Relaxed point defects in ZnMg4Se5 (P21)

Each is one defect in a periodic cell, named by the atoms that it adds and removes. Nearby atoms may have rearranged, and its site needn't be the most stable one. Unless it was free, the lattice is the bulk crystal's, which may come from another functional.

One Zn vacancy (Mg32Se40Zn7), relaxed in r2SCAN:
79
Lattice="-3.6199 6.77 10.4461 3.6199 6.77 -10.4461 -14.4691 13.5399 0.0026" pbc="T T T"
Mg 2.479 6.758 -8.362
Se -2.376 12.576 -8.36
Mg -4.786 13.472 -8.435
Se -9.56 19.458 -8.159
Se -1.265 9.316 -6.378
Mg 1.124 10.213 -6.403
Se -8.431 16.079 -6.377
Mg -5.988 16.909 -6.3
Se 1.374 6.026 -6.157
Se -5.935 12.721 -6.25
Se -4.815 9.26 -4.257
Mg -2.409 10.133 -4.217
Mg -9.615 15.766 -4.164
Se -12.109 16.111 -4.154
Se -4.847 16.063 -4.158
Se -12.204 23.132 -4.203
Se -2.375 12.718 -4.078
Mg -4.839 13.489 -4.081
Mg -11.96 20.593 -4.029
Se -9.308 20.495 -3.542
Mg -6.081 9.842 -2.154
Zn -1.187 6.745 -2.096
Se -1.271 9.221 -2.108
Se -6.159 12.492 -2.074
Mg -6.01 17.042 -2.064
Se -13.298 19.536 -2.092
Zn -1.242 13.564 -2.05
Se -8.388 15.973 -1.986
Mg -13.289 16.951 -2.033
Mg -13.385 23.737 -2.008
Zn -8.377 13.518 -1.943
Se -2.346 5.945 -0.074
Mg -4.827 6.67 -0.055
Mg -9.715 9.885 -0.05
Se -9.624 12.522 -0.089
Mg -2.42 3.366 -0.022
Mg -2.454 10.14 -0.026
Se -2.395 12.722 -0.037
Mg -4.871 13.463 -0.023
Se -12.057 16.081 0.044
Se -4.85 16.05 0.036
Mg -9.652 17.058 0.025
Se -9.653 19.563 -0.036
Mg -12.049 20.263 0.049
Se -4.888 9.279 0.051
Mg -12.035 13.496 0.102
Se -12.187 22.87 0.093
Mg -1.214 6.834 2.039
Se -8.347 9.307 2.041
Mg -8.413 13.442 2.043
Se -8.361 16.032 2.018
Zn -6.045 16.882 2.034
Zn -13.283 16.957 1.973
Se -1.124 2.567 2.053
Se -1.141 9.414 2.078
Zn -6.025 10.143 2.06
Se -5.979 12.603 2.123
Se -13.328 19.408 2.093
Zn -13.282 23.764 2.126
Se -12.068 16.299 4.005
Se -2.441 6.005 4.133
Se -4.842 9.354 4.085
Mg -9.572 16.938 4.083
Mg -11.967 20.256 4.057
Mg -4.884 6.77 4.177
Mg -2.402 10.22 4.163
Se -9.64 12.712 4.185
Mg -4.734 13.515 4.198
Mg -11.981 13.767 4.374
Mg -13.414 17.15 5.999
Mg -6.036 10.122 6.239
Se -5.92 12.691 6.314
Mg -8.387 13.436 6.339
Se -13.257 19.74 6.319
Mg -15.849 20.296 6.324
Se -12.328 15.844 7.943
Se -4.836 9.252 8.336
Se -9.71 12.773 8.352
Se -17 19.529 8.474
